Relaxed structures: GaP0.5625Sb0.4375/GaP on GaAs0.75P0.25(001)

Each layer is strained to the substrate's lattice, and an alloy is one quasirandom cell.

Bulk GaP0.5625Sb0.4375, strained in its (001) plane (16 Ga, 9 P and 7 Sb atoms), relaxed in r2SCAN+rVV10:
32
Lattice="7.9154 0 0 0 7.9154 0 0 0 11.6569" pbc="T T T"
Ga 0.157 0.155 0.717
Ga 0.042 3.826 0.851
Ga 3.77 7.908 0.887
Ga 3.95 3.942 1.009
Sb 5.972 0.02 2.233
P 1.907 0.046 2.271
P 1.944 3.919 2.267
P 5.997 3.894 2.276
Ga 1.856 5.935 3.517
Ga 1.96 1.991 3.651
Ga 6.114 5.794 3.674
Ga 5.936 2.076 3.806
P 0.053 1.998 5.059
P 3.885 2.008 5.055
P 0.089 5.911 5.058
Sb 3.926 5.926 5.073
Ga 0.114 0.005 6.374
Ga 0.133 3.951 6.401
Ga 3.82 0.172 6.521
Ga 3.797 3.803 6.551
P 1.921 0.051 7.917
P 1.916 3.909 7.921
Sb 5.972 0.069 7.951
Sb 5.968 3.904 7.956
Ga 1.954 5.918 9.177
Ga 1.855 2.004 9.345
Ga 5.906 5.948 9.479
Ga 6.128 1.983 9.661
Sb 0.065 5.919 10.948
P 0.122 2.021 10.975
Sb 3.909 1.998 10.966
Sb 3.845 5.897 10.966

A superlattice of the two layers (48 Ga, 39 P and 9 Sb atoms), relaxed in r2SCAN:
96
Lattice="7.9154 0 0 0 7.9154 0 0 0 33.3463" pbc="T T T"
Ga 0.104 0.031 0.693
Ga 3.837 7.911 0.74
Ga 7.913 3.925 0.814
Ga 3.966 3.957 0.856
P 1.95 0.022 2.144
Sb 5.95 0.008 2.222
P 1.961 3.94 2.154
P 5.962 3.924 2.225
Ga 1.895 5.936 3.441
Ga 1.966 1.988 3.535
Ga 5.933 2.094 3.743
Ga 6.085 5.791 3.653
P 0.066 2.001 4.978
P 3.875 2.011 4.988
P 0.105 5.911 4.979
Sb 3.916 5.925 5.058
Ga 0.118 0.005 6.31
Ga 0.139 3.951 6.339
Ga 3.816 0.184 6.477
Ga 3.791 3.793 6.508
P 1.917 0.054 7.87
Sb 5.976 0.071 7.905
P 1.911 3.906 7.879
Sb 5.972 3.903 7.912
Ga 1.95 5.918 9.137
Ga 1.854 2.003 9.306
Ga 5.899 5.951 9.448
Ga 6.13 1.982 9.626
P 0.128 2.018 10.94
Sb 3.903 1.992 10.94
Sb 0.068 5.921 10.92
Sb 3.833 5.897 10.943
Ga 0.166 0.16 12.353
Ga 0.052 3.818 12.48
Ga 3.75 7.907 12.534
Ga 3.935 3.937 12.647
Sb 5.974 0.029 13.848
P 1.895 0.051 13.948
P 1.933 3.911 13.94
P 6 3.884 13.883
Ga 1.821 5.931 15.201
Ga 6.125 5.789 15.259
Ga 1.962 1.992 15.367
Ga 5.939 2.08 15.43
P 0.008 2.003 16.745
P 3.94 2.011 16.739
P 0.026 5.906 16.734
Sb 3.959 5.921 16.656
Ga 7.912 0.006 18.061
Ga 3.967 0.119 18.146
Ga 0.028 3.949 18.11
Ga 3.935 3.855 18.195
P 1.964 0.021 19.44
P 5.958 0.022 19.447
P 1.962 3.937 19.499
P 5.957 3.939 19.456
Ga 1.955 1.967 20.821
Ga 5.967 1.979 20.808
Ga 1.981 5.947 20.78
Ga 5.938 5.938 20.77
P 3.963 1.974 22.116
P 0 5.941 22.113
P 3.961 5.941 22.11
P 0 1.975 22.163
Ga 3.96 3.958 23.448
Ga 0.002 3.968 23.462
Ga -0.001 7.905 23.468
Ga 3.962 7.914 23.453
P 1.983 3.961 24.79
P 5.936 3.961 24.789
P 1.983 7.911 24.789
P 5.935 7.911 24.789
Ga 1.98 1.977 26.121
Ga 5.937 1.974 26.118
Ga 1.982 5.937 26.125
Ga 5.936 5.94 26.122
P 3.962 1.974 27.454
P 7.913 1.973 27.455
P 3.962 5.941 27.452
P 7.914 5.94 27.456
Ga 3.969 3.961 28.773
Ga 7.907 3.956 28.78
Ga 0.003 7.914 28.803
Ga 3.958 7.911 28.795
P 1.984 3.96 30.078
P 5.932 3.96 30.127
P 1.985 7.912 30.14
P 5.933 7.911 30.137
Ga 1.998 2.014 31.429
Ga 1.979 5.899 31.446
Ga 5.924 1.98 31.46
Ga 5.936 5.934 31.481
P 0.019 2.007 32.747
P 3.944 2.002 32.805
P 0.016 5.91 32.8
P 3.94 5.909 32.806
